Relaxed structures from a DFT study of SiCl2N(C(CH3)(NCH3))(CH3) adsorbed on Sc/Si-terminated ScSi(010) (axes c < a < b)

They can include metastable forms and reference structures, such as a clean host or a free molecule. Learned potentials proposed many of the starting structures, and made any amorphous part.

A slab (C4Cl2H9N2Sc32Si33), relaxed in rev-vdW-DF2 with the first 32 atoms held:
82
Lattice="10.8048 0 0 -0.896 10.7675 0 0 0 27.5" pbc="T T F"
Sc 0.619 0.673 6
Sc 6.022 0.673 6
Sc 3.096 3.365 6
Sc 8.499 3.365 6
Sc 0.171 6.057 6
Sc 5.574 6.057 6
Sc 2.648 8.749 6
Sc 8.051 8.749 6
Si 3.321 0.673 6.562
Si 8.723 0.673 6.562
Si 0.395 3.365 6.562
Si 5.798 3.365 6.562
Si 2.873 6.057 6.562
Si 8.275 6.057 6.562
Si -0.053 8.749 6.562
Si 5.35 8.749 6.562
Si 4.559 2.019 8.182
Si 9.961 2.019 8.182
Si 1.634 4.711 8.182
Si 7.036 4.711 8.182
Si 4.111 7.403 8.182
Si 9.514 7.403 8.182
Si 1.186 10.095 8.182
Si 6.588 10.095 8.182
Sc 1.858 2.019 8.744
Sc 7.26 2.019 8.744
Sc 4.335 4.711 8.744
Sc 9.738 4.711 8.744
Sc 1.41 7.403 8.744
Sc 6.812 7.403 8.744
Sc 3.887 10.095 8.744
Sc 9.289 10.095 8.744
Sc 4.571 2.018 10.946
Sc 9.957 2.019 10.933
Sc 1.636 4.718 10.933
Sc 7.038 4.713 10.939
Sc 4.11 7.407 10.932
Sc 9.508 7.394 10.938
Sc 1.193 10.099 10.927
Sc 6.583 10.104 10.956
Si 1.876 2.032 11.483
Si 7.266 2.016 11.524
Si 4.333 4.706 11.489
Si 9.738 4.701 11.505
Si 1.412 7.406 11.491
Si 6.81 7.412 11.49
Si 3.886 10.107 11.523
Si 9.279 10.09 11.485
Si 0.644 0.672 13.015
Si 3.094 3.367 13.146
Si 0.169 6.05 13.136
Si 2.644 8.75 13.146
Si 6.029 0.68 13.196
Si 8.488 3.373 13.153
Si 5.572 6.062 13.151
Si 8.037 8.753 13.161
Sc 5.787 3.38 13.581
Sc 2.877 6.059 13.562
Sc 8.272 6.069 13.577
Sc 5.343 8.741 13.576
Sc -0.08 8.757 13.585
Sc 3.273 0.676 13.719
Sc 8.829 0.692 13.723
Sc 0.385 3.328 13.678
Si -0.441 10.334 15.708
H 0.927 4.891 15.822
N 9.835 0.885 15.921
N 0.018 3.001 15.876
H 7.48 10.128 15.906
Cl 2.359 0.803 16.206
C 8.623 0.257 16.509
H 7.775 0.962 16.461
C 10.23 2.078 16.57
C 0.556 4.173 16.573
H 1.399 3.895 17.226
H -0.209 4.703 17.164
H 7.858 10.669 17.541
Cl -0.569 9.513 17.761
C 9.979 2.183 18.048
H 8.943 2.511 18.244
H 10.12 1.206 18.529
H -0.154 2.906 18.521

A slab (C4Cl2H9N2Sc32Si33), relaxed in rev-vdW-DF2 with the first 32 atoms held:
82
Lattice="10.8048 0 0 -0.896 10.7675 0 0 0 27.5" pbc="T T F"
Sc 0.619 0.673 6
Sc 6.022 0.673 6
Sc 3.096 3.365 6
Sc 8.499 3.365 6
Sc 0.171 6.057 6
Sc 5.574 6.057 6
Sc 2.648 8.749 6
Sc 8.051 8.749 6
Si 3.321 0.673 6.562
Si 8.723 0.673 6.562
Si 0.395 3.365 6.562
Si 5.798 3.365 6.562
Si 2.873 6.057 6.562
Si 8.275 6.057 6.562
Si -0.053 8.749 6.562
Si 5.35 8.749 6.562
Si 4.559 2.019 8.182
Si 9.961 2.019 8.182
Si 1.634 4.711 8.182
Si 7.036 4.711 8.182
Si 4.111 7.403 8.182
Si 9.514 7.403 8.182
Si 1.186 10.095 8.182
Si 6.588 10.095 8.182
Sc 1.858 2.019 8.744
Sc 7.26 2.019 8.744
Sc 4.335 4.711 8.744
Sc 9.738 4.711 8.744
Sc 1.41 7.403 8.744
Sc 6.812 7.403 8.744
Sc 3.887 10.095 8.744
Sc 9.289 10.095 8.744
Sc 4.557 2.012 10.933
Sc 9.961 2.021 10.934
Sc 7.048 4.703 10.928
Sc 4.106 7.4 10.939
Sc 9.515 7.401 10.94
Sc 1.179 10.104 10.919
Sc 6.585 10.087 10.944
Sc 1.639 4.724 10.957
Si 1.857 2.037 11.5
Si 7.263 2.002 11.501
Si 4.328 4.701 11.501
Si 9.75 4.717 11.524
Si 1.403 7.401 11.5
Si 6.825 7.408 11.499
Si 3.888 10.095 11.494
Si 9.276 10.09 11.499
Si 5.611 6.022 13.018
Si 6.02 0.628 13.149
Si 8.511 3.349 13.137
Si 8.031 8.75 13.142
Si 2.608 8.785 13.056
Si 0.61 0.682 13.154
Si 3.089 3.385 13.16
Si 0.211 6.065 13.181
Sc 3.311 0.688 13.578
Sc 8.718 0.663 13.599
Sc 5.797 3.343 13.617
Sc 0.399 3.362 13.603
Sc -0.064 8.766 13.581
Sc 8.271 6.047 13.717
Sc 3.054 6.198 13.882
Sc 5.212 8.578 13.924
C 3.922 7.43 15.701
Si 5.475 4.885 15.829
N 5.115 8.167 15.869
N 3.986 5.929 15.957
H 1.727 7.66 16.026
Cl 7.582 6.013 16.134
H 2.714 9.125 16.182
C 2.7 8.046 16.392
H 1.948 5.596 16.524
H 3.044 4.236 16.82
C 2.965 5.332 16.858
C 5.57 8.459 17.216
H 6.564 8.93 17.173
H 2.705 7.908 17.488
H 4.891 9.152 17.749
H 5.664 7.542 17.829
Cl 5.623 4.108 17.853
H 3.086 5.647 17.905

A slab (C4Cl2H9N2Sc32Si33), relaxed in rev-vdW-DF2 with the first 32 atoms held:
82
Lattice="10.8048 0 0 -0.896 10.7675 0 0 0 27.5" pbc="T T F"
Sc 0.619 0.673 6
Sc 6.022 0.673 6
Sc 3.096 3.365 6
Sc 8.499 3.365 6
Sc 0.171 6.057 6
Sc 5.574 6.057 6
Sc 2.648 8.749 6
Sc 8.051 8.749 6
Si 3.321 0.673 6.562
Si 8.723 0.673 6.562
Si 0.395 3.365 6.562
Si 5.798 3.365 6.562
Si 2.873 6.057 6.562
Si 8.275 6.057 6.562
Si -0.053 8.749 6.562
Si 5.35 8.749 6.562
Si 4.559 2.019 8.182
Si 9.961 2.019 8.182
Si 1.634 4.711 8.182
Si 7.036 4.711 8.182
Si 4.111 7.403 8.182
Si 9.514 7.403 8.182
Si 1.186 10.095 8.182
Si 6.588 10.095 8.182
Sc 1.858 2.019 8.744
Sc 7.26 2.019 8.744
Sc 4.335 4.711 8.744
Sc 9.738 4.711 8.744
Sc 1.41 7.403 8.744
Sc 6.812 7.403 8.744
Sc 3.887 10.095 8.744
Sc 9.289 10.095 8.744
Sc 4.566 2.025 10.932
Sc 9.964 2.016 10.942
Sc 1.634 4.711 10.94
Sc 7.034 4.708 10.938
Sc 4.107 7.406 10.939
Sc 9.509 7.402 10.937
Sc 1.186 10.095 10.94
Sc 6.589 10.096 10.935
Si 1.859 2.019 11.504
Si 7.268 2.023 11.497
Si 4.332 4.715 11.5
Si 9.74 4.709 11.495
Si 1.403 7.401 11.511
Si 6.809 7.403 11.49
Si 3.883 10.095 11.488
Si 9.296 10.095 11.506
Si 3.114 3.365 13.13
Si 0.166 6.043 13.111
Si 2.648 8.75 13.133
Si 8.038 8.762 13.127
Si 0.623 0.666 13.154
Si 6.022 0.675 13.155
Si 8.505 3.372 13.16
Si 5.573 6.061 13.158
Sc 3.328 0.678 13.572
Sc 8.721 0.679 13.58
Sc 5.804 3.367 13.583
Sc 8.277 6.066 13.582
Sc 5.343 8.751 13.57
Sc 0.416 3.366 13.674
Sc 2.859 6.057 13.654
Sc -0.067 8.731 13.719
H 8.556 7.448 15.565
H 9 5.673 15.916
N 0.121 8.273 15.954
H 2.262 8.486 16.11
Cl 0.816 3.454 16.217
C 9.056 6.734 16.249
Si 1.862 5.538 16.295
H 1.291 9.948 16.385
C -0.315 7.144 16.46
C 1.329 8.86 16.558
N 0.491 6.318 17.218
H 8.497 6.778 17.198
H 1.354 8.662 17.642
Cl 3.181 5.06 17.908
H 9.934 4.848 18.018
C -0.138 5.604 18.342
H 0.648 5.096 18.912
H 10.173 6.327 19.009

A slab (C4Cl2H9N2Sc32Si33), relaxed in rev-vdW-DF2 with the first 32 atoms held:
82
Lattice="10.8048 0 0 -0.896 10.7675 0 0 0 27.5" pbc="T T F"
Sc 0.619 0.673 6
Sc 6.022 0.673 6
Sc 3.096 3.365 6
Sc 8.499 3.365 6
Sc 0.171 6.057 6
Sc 5.574 6.057 6
Sc 2.648 8.749 6
Sc 8.051 8.749 6
Si 3.321 0.673 6.562
Si 8.723 0.673 6.562
Si 0.395 3.365 6.562
Si 5.798 3.365 6.562
Si 2.873 6.057 6.562
Si 8.275 6.057 6.562
Si -0.053 8.749 6.562
Si 5.35 8.749 6.562
Si 4.559 2.019 8.182
Si 9.961 2.019 8.182
Si 1.634 4.711 8.182
Si 7.036 4.711 8.182
Si 4.111 7.403 8.182
Si 9.514 7.403 8.182
Si 1.186 10.095 8.182
Si 6.588 10.095 8.182
Sc 1.858 2.019 8.744
Sc 7.26 2.019 8.744
Sc 4.335 4.711 8.744
Sc 9.738 4.711 8.744
Sc 1.41 7.403 8.744
Sc 6.812 7.403 8.744
Sc 3.887 10.095 8.744
Sc 9.289 10.095 8.744
Sc 4.563 2.021 10.94
Sc 9.961 2.021 10.937
Sc 1.641 4.715 10.933
Sc 7.048 4.707 10.939
Sc 4.107 7.409 10.934
Sc 9.511 7.398 10.936
Sc 1.18 10.098 10.943
Sc 6.577 10.093 10.94
Si 1.861 2.016 11.497
Si 7.263 2.013 11.515
Si 4.344 4.713 11.483
Si 9.746 4.707 11.506
Si 1.407 7.41 11.499
Si 6.813 7.4 11.48
Si 3.877 10.106 11.51
Si 9.282 10.096 11.501
Si 0.606 0.684 13.112
Si 3.111 3.377 13.119
Si 8.045 8.725 13.114
Si 2.643 8.756 13.135
Si 6.003 0.675 13.157
Si 8.511 3.361 13.167
Si 0.179 6.059 13.159
Si 5.581 6.059 13.152
Sc 0.419 3.362 13.591
Sc 5.8 3.373 13.58
Sc 2.885 6.063 13.563
Sc 8.279 6.062 13.59
Sc 5.356 8.742 13.577
Sc -0.083 8.769 13.648
Sc 8.727 0.643 13.667
Sc 3.286 0.7 13.737
H 2.006 2.945 15.641
N 2.773 0.53 15.976
H 0.247 2.57 16.047
H 2.004 9.139 16.111
Cl 8.734 0.086 16.164
Si 9.896 9.679 16.193
C 1.311 2.457 16.345
H 3.498 10.047 16.399
C 1.661 1.002 16.494
C 2.41 10.055 16.568
N 0.795 0.2 17.212
H 1.406 2.976 17.314
H 2.2 10.024 17.649
Cl 9.262 8.312 17.715
H 10.187 1.595 18.056
C 0.091 0.807 18.354
H 10.334 0.02 18.87
H 0.825 1.226 19.059

A slab (C4Cl2H9N2Sc32Si33), relaxed in rev-vdW-DF2 with the first 32 atoms held:
82
Lattice="10.8048 0 0 -0.896 10.7675 0 0 0 27.5" pbc="T T F"
Sc 0.619 0.673 6
Sc 6.022 0.673 6
Sc 3.096 3.365 6
Sc 8.499 3.365 6
Sc 0.171 6.057 6
Sc 5.574 6.057 6
Sc 2.648 8.749 6
Sc 8.051 8.749 6
Si 3.321 0.673 6.562
Si 8.723 0.673 6.562
Si 0.395 3.365 6.562
Si 5.798 3.365 6.562
Si 2.873 6.057 6.562
Si 8.275 6.057 6.562
Si -0.053 8.749 6.562
Si 5.35 8.749 6.562
Si 4.559 2.019 8.182
Si 9.961 2.019 8.182
Si 1.634 4.711 8.182
Si 7.036 4.711 8.182
Si 4.111 7.403 8.182
Si 9.514 7.403 8.182
Si 1.186 10.095 8.182
Si 6.588 10.095 8.182
Sc 1.858 2.019 8.744
Sc 7.26 2.019 8.744
Sc 4.335 4.711 8.744
Sc 9.738 4.711 8.744
Sc 1.41 7.403 8.744
Sc 6.812 7.403 8.744
Sc 3.887 10.095 8.744
Sc 9.289 10.095 8.744
Sc 4.561 2.023 10.936
Sc 9.961 2.017 10.936
Sc 1.639 4.71 10.945
Sc 7.038 4.713 10.944
Sc 4.108 7.399 10.944
Sc 9.51 7.402 10.939
Sc 1.181 10.091 10.934
Sc 6.592 10.096 10.93
Si 1.865 2.019 11.494
Si 7.257 2.022 11.501
Si 4.337 4.713 11.521
Si 9.742 4.711 11.495
Si 1.41 7.396 11.504
Si 6.802 7.397 11.497
Si 3.884 10.097 11.484
Si 9.29 10.098 11.494
Si 0.618 0.682 13.148
Si 6.025 0.656 13.121
Si 3.109 3.364 13.11
Si 2.64 8.755 13.111
Si 8.507 3.364 13.15
Si 0.165 6.063 13.157
Si 5.57 6.051 13.168
Si 8.047 8.749 13.159
Sc 8.722 0.672 13.578
Sc 0.405 3.37 13.579
Sc 8.272 6.057 13.578
Sc 5.349 8.749 13.566
Sc -0.058 8.76 13.572
Sc 3.323 0.677 13.651
Sc 5.804 3.339 13.672
Sc 2.857 6.044 13.761
H 1.679 2.905 15.523
H 2.814 8.194 15.83
H 1.175 4.559 16.119
N 3.018 6.114 16.063
Cl 5.958 2.893 16.238
Cl 3.225 0.778 16.264
H 4.453 7.704 16.334
C 1.675 3.613 16.38
C 3.371 7.488 16.456
N 3.051 3.877 16.804
C 3.529 5.157 16.813
H 1.123 3.123 17.2
H 5.525 5.854 17.255
Si 4.068 2.507 17.53
H 3.11 7.691 17.51
C 4.644 5.457 17.783
H 4.952 4.58 18.368
H 4.306 6.223 18.497
